Relaxed point defects in MoTi7N8 (Amm2)

Each is one defect in a periodic cell, named by the atoms that it adds and removes. Nearby atoms may have rearranged, and its site needn't be the most stable one. Unless it was free, the lattice is the bulk crystal's, which may come from another functional.

One N vacancy (Mo6N47Ti42), relaxed in r2SCAN:
95
Lattice="0 8.4631 0 0 0 8.5149 12.7264 0 0" pbc="T T T"
N 4.244 0 0
Ti 6.363 0 0.009
N 8.482 0 0
Ti 0 2.046 0.009
N 6.363 2.114 0.003
N 2.112 2.16 -0.001
N 10.614 2.16 -0.001
N 4.241 4.232 0.002
Ti 6.363 4.232 0.016
N 8.485 4.232 0.002
N 2.112 6.303 -0.001
N 6.363 6.349 0.003
N 10.614 6.303 -0.001
Ti 0 6.417 0.009
N 0 4.232 0.066
Mo 0 0 1.977
N 2.113 4.232 2.044
N 10.613 4.232 2.044
Ti 4.301 0 2.138
N 6.363 0 2.123
Ti 8.425 0 2.138
Ti 2.082 2.105 2.136
N 4.223 2.12 2.131
Ti 6.363 2.118 2.118
N 8.503 2.12 2.131
Ti 10.644 2.105 2.136
N 0 2.152 2.134
Ti 0 4.232 2.105
N 6.363 4.232 2.12
N 0 6.312 2.134
N 4.223 6.343 2.131
Ti 6.363 6.345 2.118
N 8.503 6.343 2.131
Ti 2.082 6.358 2.136
Ti 10.644 6.358 2.136
N 2.156 0 2.156
N 10.571 0 2.156
Ti 4.206 4.232 2.168
Ti 8.52 4.232 2.168
Ti 6.363 0 4.247
N 0 4.232 4.226
Mo 2.247 4.232 4.175
Ti 6.363 4.232 4.247
Mo 10.479 4.232 4.175
N 0 0 4.258
Ti 2.104 0 4.296
N 4.24 0 4.259
N 8.486 0 4.259
Ti 10.622 0 4.296
N 2.11 2.078 4.262
Ti 4.21 2.127 4.261
N 6.363 2.106 4.258
Ti 8.516 2.127 4.261
N 10.616 2.078 4.262
Ti 0 2.155 4.289
N 4.351 4.232 4.268
N 8.375 4.232 4.268
Ti 0 6.308 4.289
Ti 4.21 6.336 4.261
Ti 8.516 6.336 4.261
N 2.11 6.385 4.262
N 6.363 6.357 4.258
N 10.616 6.385 4.262
N 2.134 0 6.345
N 10.593 0 6.345
Ti 0 0 6.441
Ti 4.292 0 6.38
N 6.363 0 6.393
Ti 8.434 0 6.38
N 0 2.064 6.4
Ti 2.083 2.106 6.394
N 4.221 2.115 6.385
Ti 6.363 2.113 6.401
N 8.506 2.115 6.385
Ti 10.644 2.106 6.394
Mo 0 4.232 6.448
N 2.174 4.232 6.382
Ti 4.267 4.232 6.38
N 6.363 4.232 6.403
Ti 8.46 4.232 6.38
N 10.552 4.232 6.382
N 4.221 6.349 6.385
N 8.506 6.349 6.385
N 0 6.399 6.4
Ti 2.083 6.357 6.394
Ti 6.363 6.351 6.401
Ti 10.644 6.357 6.394
Mo 2.015 0 8.496
Mo 10.712 0 8.496
Ti 4.248 2.116 8.511
Ti 8.479 2.116 8.511
Ti 2.082 4.232 8.494
Ti 10.644 4.232 8.494
Ti 4.248 6.347 8.511
Ti 8.479 6.347 8.511
